Relaxed point defects in Sb2AsS2 (C2/m)

Each is one defect in a periodic cell, named by the atoms that it adds and removes. Nearby atoms may have rearranged, and its site needn't be the most stable one. Unless it was free, the lattice is the bulk crystal's, which may come from another functional.

P in place of one S atom (As10PS19Sb20, charge -1), relaxed in r2SCAN+rVV10:
50
Lattice="10.8852 0 -0.1349 5.4426 -9.8759 -0.0675 -5.3481 0 -11.3475" pbc="T T T"
S 9.461 -7.911 -10.692
S 4.01 -1.98 -10.617
S -1.384 -0.01 -10.552
S 4.044 -5.832 -10.505
S -1.396 -4.047 -10.463
Sb 7.039 -7.897 -10.358
Sb 7.086 -3.944 -10.358
Sb 1.643 -5.962 -10.271
Sb 1.584 -1.995 -10.3
Sb -3.796 -0.013 -10.254
S 7.296 -9.868 -8.519
S 7.27 -5.956 -8.488
S 7.304 -1.969 -8.507
S 1.867 -7.911 -8.43
S 1.807 -3.905 -8.414
Sb 9.671 -5.948 -7.794
Sb 4.257 -7.918 -7.697
Sb 4.215 -3.937 -7.747
Sb 4.244 -0.008 -7.695
Sb -1.191 -1.977 -7.633
As 9.411 -3.973 -5.969
As 9.39 -7.905 -5.948
As 3.971 -5.912 -5.911
As 3.95 -1.989 -5.886
As -1.49 -0.008 -5.805
As 6.998 -3.956 -5.674
As 6.982 -0.004 -5.666
As 6.976 -7.922 -5.647
As 1.56 -5.914 -5.602
As 1.536 -1.954 -5.575
Sb 12.174 -7.896 -3.917
Sb 6.706 -5.927 -3.85
Sb 1.268 -3.944 -3.774
Sb 6.735 -1.986 -3.842
Sb 1.326 0 -3.719
P 9.241 -9.866 -3.228
S 3.679 -7.899 -3.053
S 9.101 -5.94 -3.115
S 9.123 -1.998 -3.111
S 3.666 -3.934 -3.05
Sb 14.805 -9.866 -1.387
Sb 9.396 -7.99 -1.425
Sb 3.958 -1.859 -1.348
Sb 9.373 -3.979 -1.183
Sb 3.93 -5.868 -1.125
S 12.386 -9.872 -1.038
S 12.393 -5.91 -1.006
S 6.98 -7.889 -0.929
S 6.951 -3.953 -0.928
S 1.545 -1.986 -0.866

P in place of one S atom (As10PS19Sb20, charge +1), loosely relaxed in r2SCAN+rVV10:
50
Lattice="10.8852 0 -0.1349 5.4426 -9.8759 -0.0675 -5.3481 0 -11.3475" pbc="T T T"
S 9.462 -7.928 -10.656
S 4.065 -1.985 -10.637
Sb 7.024 -7.977 -10.49
S 4.06 -5.861 -10.527
S -1.396 -3.976 -10.51
S -1.375 -0.005 -10.503
Sb 1.638 -5.903 -10.314
Sb 1.658 -9.798 -10.207
Sb 7.098 -4.012 -10.181
Sb 1.662 -1.997 -10.178
S 7.288 -5.845 -8.5
S 1.853 -7.909 -8.412
S 1.9 -3.873 -8.396
S 7.364 -1.979 -8.45
S 1.855 -0.011 -8.444
Sb 9.695 -9.873 -7.795
Sb 4.278 -7.831 -7.771
Sb 9.747 -5.891 -7.734
Sb 4.284 -3.87 -7.646
Sb -1.121 -1.984 -7.617
As 3.972 -9.822 -5.962
As 9.388 -7.916 -5.973
As 3.958 -5.898 -5.909
As 9.439 -3.927 -5.901
As 6.963 -7.765 -5.785
As 3.939 -1.885 -5.821
As 12.451 -9.836 -5.719
As 1.544 -5.881 -5.569
As 7.02 -3.921 -5.65
As 1.52 -1.999 -5.645
Sb 6.322 -9.785 -4.153
Sb 12.156 -7.87 -3.888
Sb 6.747 -5.904 -3.827
Sb 6.742 -1.942 -3.844
Sb 1.294 -3.898 -3.732
S 3.669 -7.91 -3.053
S 9.126 -6.01 -3.108
S 3.733 -4.035 -3.056
S 9.112 -1.984 -3.101
P 3.112 -0.324 -2.707
S 1.846 -1.473 -1.403
Sb 9.344 -8.147 -1.287
Sb 4.235 -2.251 -1.261
Sb 9.389 -0.095 -1.255
Sb 3.938 -6.077 -1.169
Sb 9.402 -4.097 -1.235
S 12.397 -9.848 -1.025
S 12.406 -5.961 -0.996
S 6.97 -4.018 -0.96
S 6.95 -7.845 -0.817
